Relaxed structures from a DFT study of these cases:
- an O vacancy with added 2 F near the interface of amorphous HfO2 on amorphous InGa3Zn2O8
- an O vacancy near the interface of amorphous HfO2 on amorphous InGa3Zn2O8

They can include metastable forms and reference structures, such as a clean host or a free molecule. Learned potentials proposed many of the starting structures, and made any amorphous part.

A periodic cell (F2Ga30Hf40In10O159Zn20), relaxed in r2SCAN:
261
Lattice="11 0 0 0 11 0 0 0 25.96" pbc="T T T"
O 6.323 8.373 0.003
Ga 0.868 4.842 0.208
O 0.601 1.288 0.325
Ga 1.826 9.305 0.559
O 4.334 10.967 0.643
O 4.511 5.727 0.739
O 0.627 7.938 0.765
O 3.476 8.439 0.926
Zn 4.777 1.873 0.987
O 10.267 5.808 0.96
In 9.687 2.45 1.069
O 7.674 9.955 1.345
Zn 7.269 0.852 1.743
O 1.823 5.477 1.712
O 7.169 5.851 1.711
Zn 7.092 7.955 1.789
In 9.756 9.832 1.836
O 0.972 10.324 1.894
Ga 1.362 1.262 2.08
O 3.123 1.992 2.114
Zn 5.717 4.544 2.105
Ga 4.51 9.752 2.086
O 6.237 2.592 2.153
O 0.536 2.999 2.325
Ga 0.492 6.75 2.283
O 9.063 7.771 2.323
O 9.315 0.875 2.465
In 3.46 6.729 2.513
O 8.892 3.725 2.582
Zn 2.593 3.794 2.643
Ga 8.869 5.611 2.554
O 5.241 8.049 2.86
O 5.744 0.044 3.007
O 1.681 7.859 3.152
O 4.214 4.802 3.343
O 3.279 10.194 3.374
O 10.564 5.776 3.583
Zn 4.009 1.005 3.662
Zn 7.562 2.873 3.683
Ga 1.468 9.674 3.702
Ga 0.102 4.016 3.844
O 1.159 0.762 4.019
O 10.278 9.657 3.977
O 8.089 6.095 4.284
In 10.082 0.792 4.5
O 1.843 4.093 4.525
In 9.08 7.946 4.497
Ga 6.749 10.706 4.486
Ga 5.547 7.925 4.691
O 7.161 8.949 4.665
O 3.353 6.712 4.831
O 8.021 1.036 4.931
O 10.177 2.946 5.025
O 6.544 3.628 5.084
Ga 3.397 4.893 5.119
O 3.707 1.954 5.244
O 1.584 9.317 5.545
Ga 7.143 5.251 5.599
O 5.921 6.592 5.864
O 4.404 8.82 5.922
O 5.902 0.319 6.009
In 1.907 1.272 5.986
Ga 2.706 7.965 5.969
Zn 5.123 2.817 6.181
O 9.786 7.863 6.445
O 10.879 0.345 6.535
Zn 0.028 9.314 6.674
Ga 7.545 1.079 6.802
Ga 10.409 3.379 6.79
O 4.068 4.444 6.772
Ga 4.708 10.332 6.96
O 8.046 5.086 7.214
O 1.058 2.689 7.277
O 10.577 5.124 7.26
O 3.069 0.053 7.377
Zn 5.703 7.602 7.477
O 6.395 2.282 7.629
O 9.104 2.261 7.619
Ga 9.168 6.562 7.607
O 2.031 7.458 7.627
O 8.446 10.616 7.617
O 5.787 9.481 8.146
Ga 9.986 0.553 8.21
Zn 0.981 5.885 8.184
O 7.595 7.493 8.341
Ga 4.196 4.755 8.641
In 7.723 3.638 8.732
O 0.412 9.856 8.657
O 4.526 6.73 8.809
Ga 7.569 9.353 8.806
Ga 2.255 10.423 8.903
Zn 1.721 2.747 8.991
O 3.733 2.968 9.12
Zn 5.44 1.843 9.244
O 10.302 6.852 9.193
O 5.977 4.687 9.338
Ga 2.85 7.435 9.355
O 2.397 5.497 9.534
O 3.431 9.196 9.587
F 7.172 0.021 9.758
O 1.843 0.857 9.924
O 9.828 0.976 10.045
Ga 10.813 8.656 9.986
In 6.321 6.587 10.077
O 9.039 9.197 10.18
O 4.618 0.57 10.343
O 6.985 2.447 10.367
O 9.021 4.07 10.479
O 6.469 8.723 10.522
Ga 9.693 5.784 10.616
O 1.387 7.83 10.594
Ga 4.908 9.805 10.651
O 1.234 3.205 10.79
Ga 8.142 1.109 10.894
Zn 0.427 0.447 11.123
In 3.304 2.041 11.1
O 8.176 6.59 11.195
Ga 1.952 4.92 11.364
Ga 8.069 8.422 11.543
O 3.597 4.068 11.708
O 0.09 5.359 11.691
Zn 7.548 3.642 11.9
O 5.331 6.577 11.925
O 0.139 9.627 11.85
In 10.47 3.071 12.105
F 6.943 0.096 12.329
O 4.498 9.344 12.363
O 8.564 1.935 12.513
Ga 1.19 8.095 12.484
Ga 4.892 4.972 12.571
O 2.147 6.385 12.799
O 3.139 1.136 12.924
O 0.272 1.249 12.916
Zn 5.775 8.1 13.143
O 6.208 3.849 13.201
O 7.709 8.457 13.284
O 1.245 3.736 13.433
O 10.622 7.458 13.378
Zn 10.393 10.462 13.441
Zn 3.479 10.298 13.577
O 9.587 4.278 13.688
Hf 0.222 5.539 13.839
O 2.162 8.686 14.043
Hf 7.346 0.961 14.165
Hf 1.884 2.031 14.178
O 4.263 5.282 14.326
Zn 9.071 7.734 14.513
O 8.85 10.792 14.624
Hf 3.184 6.953 14.655
O 4.977 7.924 14.912
O 5.694 1.914 15.025
O 0.249 10.463 15.16
O 8.544 2.217 15.344
Hf 5.322 3.864 15.26
O 1.633 5.762 15.306
O 6.171 10.518 15.273
O 3.018 10.924 15.373
O 3.189 2.927 15.521
O 10.033 5.957 15.575
Hf 8.9 4.225 15.703
O 7.04 4.994 15.679
O 0.717 1.883 15.837
Hf 9.97 0.844 16.078
O 8.062 7.976 16.102
Hf 1.569 9.431 16.156
Hf 4.708 0.592 16.337
Hf 6.197 8.753 16.378
O 2.731 7.684 16.577
O 10.987 8.089 16.793
O 10.973 4.039 16.94
Hf 0.63 6.157 17.028
Hf 1.887 2.989 17.194
O 5.292 3.996 17.247
O 4.723 9.768 17.457
O 9.924 10.406 17.537
O 5.498 7.195 17.6
O 6.053 1.158 17.747
O 8.445 4.296 17.679
Hf 9.1 8.497 17.813
O 3.524 1.772 17.877
O 9.589 1.85 17.867
Hf 6.792 5.556 17.882
O 2.103 10.133 17.891
O 2.156 4.855 17.987
O 7.335 9.573 18.051
Hf 3.674 8.068 18.417
O 1.072 1.792 18.663
O 8.21 6.819 18.687
Hf 10.083 3.649 18.836
Hf 5.29 2.777 18.902
O 10.753 5.757 18.866
O 1.697 7.551 19.035
Hf 10.18 0.471 19.245
Hf 6.58 0.005 19.384
Hf 2.704 0.478 19.358
O 6.144 4.687 19.552
O 3.86 6.401 19.645
O 10.126 8.402 19.588
O 6.994 2.082 19.874
Hf 1.803 5.643 19.91
O 4.684 0.93 20.033
O 3.465 9.427 20.019
O 8.869 4.503 20.212
O 0.832 10.739 20.193
O 8.488 10.812 20.175
O 0.749 3.932 20.304
Hf 9.464 6.461 20.438
O 9.889 2.103 20.467
O 4.16 3.426 20.463
Hf 0.919 8.744 20.557
O 6.236 9.789 21.033
O 2.38 1.594 21.154
Hf 4.742 5.31 21.213
Hf 7.65 3.305 21.322
O 0.407 6.756 21.28
O 8.096 7.673 21.34
Hf 0.585 2.342 21.524
O 2.673 5.592 21.745
Hf 4.42 9.041 21.866
Hf 8.201 9.61 21.868
O 5.331 7.18 22.005
O 10.337 9.459 21.98
Hf 4.21 2.006 22.053
O 6.63 4.894 22.056
O 2.324 8.423 22.104
O 9.132 5.65 22.429
O 6.226 2.148 22.514
O 4.216 10.95 22.526
O 4.233 3.975 22.93
O 8.693 2.825 22.984
Hf 7.269 6.661 22.957
O 0.47 3.497 23.131
Hf 1.655 6.754 23.087
O 0.465 0.939 23.22
O 7.302 8.679 23.538
O 8.742 10.752 23.535
Hf 10.735 10.159 23.799
Hf 9.641 4.402 23.924
O 3.179 1.701 24.044
O 0.345 8.186 23.969
O 4.314 8.901 24.015
Hf 7.102 2.181 24.412
O 3.128 6.36 24.403
O 0.333 5.779 24.518
O 5.82 5.956 24.485
O 6.083 0.286 24.647
Hf 3.929 10.834 24.562
Hf 1.267 2.194 24.658
O 8.54 6.438 24.709
Hf 4.148 4.481 24.822
O 1.928 10.241 24.95
O 8.063 3.857 25.164
Hf 7.522 9.974 25.177
O 5.43 2.99 25.41
Hf 10.21 7.343 25.409
Hf 4.66 7.445 25.383
O 10.688 3.486 25.531
O 2.337 3.822 25.493
O 9.638 9.389 25.556
Zn 7.206 5.439 25.823
O 8.194 1.213 25.881

A periodic cell (F2Ga30Hf40In10O159Zn20), relaxed in r2SCAN:
261
Lattice="11 0 0 0 11 0 0 0 25.96" pbc="T T T"
O 6.285 8.396 0.023
Ga 0.884 4.814 0.21
O 0.623 1.294 0.357
Ga 1.822 9.336 0.558
O 4.27 10.98 0.658
O 4.524 5.719 0.764
O 0.485 8.094 0.868
O 3.453 8.441 0.915
Zn 4.797 1.871 0.985
O 10.302 5.819 0.951
In 9.725 2.444 1.063
O 7.738 9.941 1.321
Zn 7.314 0.842 1.693
O 1.845 5.52 1.682
O 7.185 5.853 1.718
Zn 7.091 7.965 1.778
In 9.826 9.797 1.797
O 1.091 10.376 1.943
Ga 1.415 1.302 2.093
O 3.17 2.025 2.148
O 6.245 2.629 2.147
Zn 5.709 4.565 2.079
Ga 4.514 9.766 2.077
O 0.606 3.054 2.311
Ga 0.527 6.785 2.278
O 9.03 7.761 2.341
O 9.368 0.862 2.429
Ga 8.898 5.644 2.544
In 3.482 6.76 2.471
O 8.946 3.748 2.564
Zn 2.635 3.83 2.676
O 5.789 0.062 2.906
O 5.242 8.077 2.853
O 1.734 7.877 3.147
O 4.23 4.877 3.378
O 3.393 10.176 3.496
Zn 7.578 2.892 3.62
O 10.597 5.822 3.562
Zn 4.081 1.028 3.682
Ga 1.553 9.693 3.718
Ga 0.118 4.068 3.806
O 1.185 0.809 4.038
O 10.294 9.676 3.962
O 8.184 6.075 4.321
Ga 6.759 10.689 4.402
In 10.088 0.81 4.457
O 1.847 4.214 4.546
In 9.048 7.992 4.476
Ga 5.445 7.921 4.704
O 7.095 8.933 4.686
O 8.009 1.047 4.846
O 3.449 6.875 4.848
O 10.223 2.965 4.976
O 6.661 3.592 5.126
Ga 3.405 5.031 5.124
O 3.691 2.101 5.17
Ga 7.197 5.249 5.583
O 1.608 9.332 5.554
O 5.884 6.5 5.744
O 5.8 0.371 5.818
In 1.874 1.518 5.936
Zn 5.058 2.981 6.128
Ga 2.721 8.017 6.064
O 4.522 8.754 6.261
O 9.754 7.995 6.414
O 10.832 0.444 6.534
Ga 7.389 1.252 6.649
Zn 0.001 9.437 6.603
Ga 10.354 3.508 6.718
O 4.004 4.55 6.799
Ga 4.619 10.5 6.908
O 10.482 5.269 7.105
O 2.94 0.165 7.258
O 0.999 2.857 7.277
O 7.864 5.312 7.344
Zn 5.707 7.381 7.419
O 9.017 2.466 7.53
O 6.266 2.403 7.551
Ga 9.071 6.733 7.551
O 1.956 7.406 7.621
O 8.278 10.906 7.624
Ga 9.871 0.793 8.108
Zn 0.987 5.732 8.075
O 7.453 7.91 8.121
O 5.658 10.556 8.395
O 0.389 9.79 8.603
In 7.594 3.686 8.724
Ga 4.103 4.685 8.714
Ga 7.237 9.671 8.691
O 4.492 6.713 8.776
Ga 2.169 10.485 8.799
Zn 1.638 2.763 9.021
Zn 5.4 1.521 9.093
O 3.682 2.892 9.073
O 10.141 6.861 9.134
Ga 2.826 7.427 9.315
O 3.382 9.241 9.388
O 5.867 4.647 9.532
O 2.338 5.472 9.484
Ga 10.993 8.408 9.723
O 1.877 0.912 9.868
O 10.015 1.126 9.927
O 7.082 2.104 10.091
In 6.102 6.613 10.201
O 8.154 10.193 10.258
O 6.13 8.751 10.371
O 8.762 4.176 10.533
O 4.643 0.653 10.598
O 1.457 7.809 10.598
Ga 9.466 5.89 10.661
Ga 4.649 9.853 10.696
Ga 8.321 0.934 10.771
O 1.045 3.312 10.751
O 8.02 6.918 10.94
Zn 0.519 0.534 11.149
In 3.322 2.121 11.1
F 9.92 8.747 11.181
Ga 7.836 8.734 11.373
Ga 1.79 4.956 11.453
O 3.504 4.153 11.634
Zn 7.226 3.279 11.732
O 10.896 5.541 11.694
O 5.205 6.606 12.045
In 10.28 3.185 12.051
O 1.027 9.991 12.26
O 8.502 1.818 12.396
O 4.16 9.294 12.355
F 6.545 0.21 12.479
Ga 1.242 8.161 12.547
Ga 4.807 4.956 12.596
O 2.069 6.441 12.812
O 0.203 1.459 12.904
O 3.025 1.296 12.966
O 6.065 3.727 13.117
O 7.493 8.676 13.118
Zn 5.591 8.239 13.165
O 1.193 3.98 13.287
O 10.616 7.668 13.526
Zn 3.079 10.379 13.467
Zn 10.696 10.612 13.5
O 9.54 4.311 13.709
Hf 0.077 5.708 13.887
Hf 1.798 2.317 14.102
Hf 7.323 0.801 14.19
Zn 8.989 8.421 14.331
O 2.167 8.57 14.251
O 4.232 5.193 14.354
O 8.967 10.655 14.509
Hf 3.19 6.883 14.733
O 5.69 1.813 15.043
O 4.997 7.849 14.969
O 8.574 2.109 15.305
Hf 5.283 3.757 15.275
O 1.586 5.716 15.294
O 0.322 10.457 15.302
O 6.279 10.419 15.353
O 3.094 10.767 15.419
O 3.162 2.97 15.522
Hf 8.877 4.153 15.692
O 7.016 4.879 15.678
O 10.049 5.83 15.705
O 0.702 1.931 15.755
O 8.137 8.019 16.007
Hf 10.005 0.81 16.089
Hf 1.625 9.324 16.193
Hf 4.734 0.454 16.347
Hf 6.244 8.628 16.427
O 2.771 7.527 16.671
O 0.049 8.006 16.846
O 0.037 3.944 17.043
Hf 0.67 6.059 17.062
Hf 1.907 2.911 17.213
O 5.288 3.915 17.269
O 4.805 9.682 17.54
O 9.902 10.332 17.531
O 5.547 7.086 17.634
O 8.451 4.189 17.691
O 6.094 1.084 17.751
O 3.558 1.666 17.848
Hf 9.156 8.389 17.777
O 9.623 1.775 17.869
Hf 6.802 5.435 17.904
O 2.21 4.77 18.017
O 2.205 9.963 17.96
O 7.38 9.443 18.088
Hf 3.706 7.993 18.463
O 1.111 1.635 18.626
O 8.247 6.721 18.652
Hf 5.3 2.671 18.904
Hf 10.09 3.576 18.858
O 10.785 5.687 18.917
O 1.735 7.466 19.101
Hf 10.194 0.372 19.238
Hf 2.728 0.381 19.356
Hf 6.592 10.898 19.352
O 6.202 4.561 19.594
O 10.143 8.337 19.595
O 3.901 6.309 19.661
O 7.003 1.99 19.884
Hf 1.826 5.552 19.931
O 4.69 0.861 20.033
O 3.498 9.35 20.072
O 0.843 10.661 20.215
O 8.494 10.743 20.17
O 0.789 3.823 20.296
O 8.905 4.45 20.265
O 9.921 2.016 20.447
Hf 9.477 6.419 20.448
O 4.166 3.365 20.466
Hf 0.937 8.669 20.569
O 6.236 9.728 21.027
O 2.392 1.506 21.161
Hf 4.754 5.248 21.231
Hf 7.614 3.264 21.292
O 0.412 6.69 21.317
O 8.083 7.624 21.335
Hf 0.598 2.246 21.519
O 2.69 5.54 21.767
Hf 4.443 8.997 21.887
Hf 8.193 9.566 21.856
Hf 4.215 1.953 22.044
O 5.322 7.127 22.028
O 10.328 9.38 21.996
O 6.639 4.862 22.084
O 2.332 8.379 22.128
O 6.226 2.113 22.524
O 9.141 5.659 22.484
O 4.255 10.915 22.545
O 8.706 2.779 22.941
O 4.242 3.927 22.938
Hf 7.263 6.639 22.969
O 0.497 3.441 23.117
Hf 1.667 6.717 23.091
O 0.456 0.902 23.237
O 7.231 8.674 23.516
O 8.725 10.725 23.511
Hf 10.73 10.116 23.787
Hf 9.686 4.326 23.861
O 3.188 1.674 24.038
O 0.407 8.167 24.015
O 4.285 8.877 24.038
Hf 7.114 2.179 24.4
O 3.13 6.317 24.429
O 0.336 5.749 24.516
O 5.817 5.934 24.507
Hf 3.937 10.816 24.567
O 6.088 0.283 24.699
Hf 1.285 2.153 24.661
Hf 4.157 4.454 24.815
O 8.492 6.569 24.752
O 1.918 10.261 24.949
O 8.073 3.891 25.086
Hf 7.528 9.94 25.152
O 5.452 2.983 25.416
Hf 10.219 7.313 25.398
Hf 4.657 7.423 25.379
O 10.701 3.471 25.519
O 2.35 3.788 25.503
O 9.632 9.383 25.509
Zn 7.243 5.445 25.824
O 8.223 1.251 25.877

A periodic cell (F2Ga30Hf40In10O159Zn20, charge +3, net moment 1 μB), relaxed in r2SCAN:
261
Lattice="11 0 0 0 11 0 0 0 25.96" pbc="T T T"
O 6.373 8.347 0.028
Ga 0.875 4.832 0.19
O 0.58 1.281 0.366
Ga 1.822 9.302 0.541
O 4.533 5.719 0.721
O 4.317 10.957 0.652
O 0.546 7.989 0.786
O 10.241 5.809 0.943
O 3.474 8.427 0.896
Zn 4.734 1.875 0.967
In 9.712 2.395 1.087
O 7.612 9.944 1.327
Zn 7.214 0.834 1.729
O 1.834 5.47 1.677
O 7.206 5.828 1.658
Zn 7.083 7.886 1.795
In 9.81 9.774 1.814
O 1.043 10.316 1.915
Ga 1.388 1.256 2.11
O 6.212 2.57 2.137
Zn 5.727 4.536 2.064
Ga 4.513 9.737 2.08
O 3.141 1.987 2.151
Ga 0.523 6.732 2.264
O 8.987 7.802 2.295
O 9.284 0.78 2.443
O 0.567 2.99 2.375
O 8.859 3.652 2.546
Ga 8.903 5.526 2.509
In 3.482 6.725 2.453
Zn 2.635 3.797 2.692
O 5.259 8.041 2.832
O 5.79 0.032 2.985
O 1.721 7.827 3.132
O 4.26 4.844 3.349
O 10.579 5.76 3.539
O 3.364 10.133 3.461
Zn 4.051 0.98 3.686
Zn 7.555 2.786 3.656
Ga 1.519 9.631 3.715
Ga 0.181 4.032 3.89
O 1.174 0.707 4.035
O 10.317 9.581 3.961
O 8.15 6.009 4.237
In 10.086 0.737 4.483
O 1.912 4.25 4.543
In 9.062 7.897 4.478
Ga 6.752 10.601 4.481
Ga 5.464 7.821 4.691
O 7.109 8.836 4.679
O 3.501 6.858 4.819
O 8.019 0.941 4.913
O 10.238 2.901 4.996
O 6.61 3.491 5.119
Ga 3.495 5.007 5.143
O 3.673 1.954 5.234
Ga 7.23 5.133 5.531
O 1.657 9.296 5.572
O 5.894 6.362 5.69
O 5.878 0.205 5.981
In 1.913 1.188 6
Ga 2.777 7.975 6.078
Zn 5.054 2.848 6.163
O 4.591 8.636 6.312
O 9.742 7.845 6.438
O 10.826 0.259 6.504
Zn 0.048 9.241 6.649
Ga 7.468 1.081 6.755
Ga 10.423 3.322 6.77
O 4.074 4.481 6.828
Ga 4.759 10.312 7.103
O 7.974 5.104 7.242
O 10.571 5.081 7.176
O 1.029 2.573 7.313
O 3.08 0.013 7.381
Zn 5.66 7.169 7.381
O 9.055 2.244 7.533
O 6.29 2.266 7.589
Ga 9.171 6.515 7.577
O 2.055 7.328 7.636
O 8.32 10.692 7.738
Ga 9.949 0.554 8.139
Zn 0.985 5.755 8.173
O 7.41 7.539 8.205
O 0.463 9.742 8.594
O 5.809 10.275 8.611
In 7.683 3.556 8.678
Ga 4.209 4.629 8.758
Ga 7.516 9.32 8.783
O 4.565 6.615 8.869
Ga 2.239 10.332 8.88
Zn 1.743 2.603 9.019
Zn 5.403 1.55 9.146
O 3.771 2.828 9.145
O 10.276 6.748 9.157
Ga 2.854 7.336 9.373
O 2.398 5.402 9.544
O 3.479 9.106 9.479
O 6.009 4.57 9.561
O 1.905 0.752 9.943
O 9.945 0.933 9.949
Ga 10.819 8.571 9.912
O 9.046 9.108 9.974
O 7.097 2 10.118
In 6.347 6.579 10.134
O 8.902 4.031 10.415
O 4.619 0.601 10.543
O 6.544 8.789 10.486
Ga 4.936 9.805 10.495
Ga 9.633 5.722 10.608
O 1.39 7.766 10.577
O 1.256 3.121 10.8
Ga 8.399 1.042 10.94
Zn 0.475 0.333 11.102
O 8.193 6.662 11.149
In 3.267 2.006 11.233
Ga 1.915 4.834 11.387
Ga 8.156 8.529 11.533
Zn 7.279 3.44 11.637
O 3.608 4.05 11.692
O 0.022 5.247 11.694
O 0.07 9.539 11.833
O 5.188 6.682 11.884
F 8.3 10.508 11.969
In 10.381 3.114 12.129
O 4.534 9.356 12.264
O 8.477 2.064 12.48
Ga 1.145 8.042 12.474
F 6.154 0.779 12.639
Ga 4.805 5.059 12.561
O 0.069 1.223 12.776
O 2.127 6.309 12.811
O 2.922 0.958 12.975
O 6.294 4.107 13.071
Zn 5.784 8.113 13.121
O 7.687 8.315 13.268
O 1.261 3.637 13.424
O 10.602 7.375 13.368
Zn 10.295 10.434 13.428
Zn 3.568 10.238 13.583
O 9.703 4.234 13.869
Hf 0.286 5.509 13.888
O 2.143 8.653 13.999
Hf 7.25 0.996 14.235
Hf 1.572 1.831 14.175
O 4.315 5.306 14.383
Zn 8.984 7.539 14.52
Hf 3.2 6.992 14.694
O 8.853 10.836 14.675
O 4.965 8.027 14.889
O 5.659 2.156 14.979
O 0.485 10.837 15.03
Hf 5.737 4.133 15.15
O 8.412 2.297 15.422
O 1.69 5.734 15.377
O 6.075 10.701 15.363
O 3.271 10.613 15.454
O 2.991 2.437 15.572
O 10.1 6.039 15.629
O 7.322 5.198 15.71
O 0.387 2.204 15.814
Hf 9.121 4.206 15.863
Hf 9.878 0.927 16.098
O 7.983 8.062 16.081
Hf 1.569 9.539 16.129
Hf 4.521 1.009 16.226
Hf 6.156 8.93 16.427
O 2.729 7.76 16.586
O 0.007 8.2 16.699
O 5.385 4.085 17.128
O 10.946 4.181 17.065
Hf 0.701 6.297 17.07
Hf 1.796 3.049 17.178
O 10.052 10.476 17.506
O 5.476 7.254 17.556
O 5.922 1.272 17.684
Hf 9.128 8.592 17.704
O 8.44 4.35 17.83
O 9.495 1.911 17.91
Hf 6.818 5.683 17.873
O 7.445 9.738 17.938
O 4.882 9.793 17.903
O 2.097 10.264 17.852
O 3.463 1.948 17.962
O 2.176 4.887 18.031
Hf 3.686 8.124 18.433
O 0.983 1.919 18.654
O 8.248 6.947 18.651
Hf 5.261 2.901 18.844
Hf 10.085 3.695 18.916
O 10.765 5.825 18.893
O 1.659 7.577 18.967
Hf 6.387 10.986 19.249
Hf 10.043 0.498 19.264
Hf 2.639 0.57 19.358
O 6.063 4.824 19.502
O 10.152 8.523 19.525
O 3.838 6.523 19.712
O 6.898 2.131 19.841
Hf 1.778 5.682 19.921
O 4.604 0.963 20.044
O 3.208 9.475 20.087
O 0.746 10.858 20.197
O 8.348 10.855 20.152
O 8.81 4.648 20.308
O 0.679 3.994 20.383
Hf 9.507 6.638 20.354
O 9.78 2.172 20.509
O 4.148 3.472 20.455
Hf 0.992 8.84 20.516
O 6.135 9.754 20.959
O 2.335 1.663 21.175
Hf 4.725 5.327 21.195
Hf 7.629 3.234 21.325
O 0.42 6.876 21.26
O 8.086 7.705 21.341
Hf 0.526 2.346 21.545
O 2.647 5.611 21.758
Hf 8.109 9.659 21.818
Hf 4.353 9.066 21.858
O 10.265 9.503 21.945
Hf 4.188 2.019 22.013
O 6.631 4.879 22.024
O 5.311 7.188 22.035
O 2.289 8.471 22.176
O 9.194 5.574 22.289
O 6.223 2.149 22.52
O 4.185 10.962 22.522
O 4.231 3.981 22.919
Hf 7.188 6.667 22.879
O 8.671 2.82 23.018
Hf 1.633 6.779 23.076
O 0.423 0.932 23.23
O 0.454 3.474 23.169
O 7.25 8.677 23.527
O 8.666 10.781 23.511
Hf 10.663 10.157 23.754
O 3.167 1.708 24.049
Hf 9.636 4.354 23.97
O 0.284 8.189 23.964
O 4.331 8.916 24.016
Hf 7.067 2.165 24.421
O 3.124 6.375 24.413
O 0.329 5.781 24.523
O 5.833 5.964 24.47
O 8.592 6.323 24.53
O 6.046 0.297 24.645
Hf 3.902 10.846 24.557
Hf 1.26 2.157 24.669
Hf 4.12 4.471 24.803
O 1.914 10.252 24.945
Hf 7.489 9.973 25.124
O 8.078 3.795 25.23
Hf 4.653 7.441 25.346
O 5.416 2.996 25.407
Hf 10.173 7.336 25.388
O 10.682 3.47 25.548
O 2.327 3.802 25.483
O 9.567 9.376 25.538
Zn 7.206 5.41 25.765
O 8.143 1.15 25.924
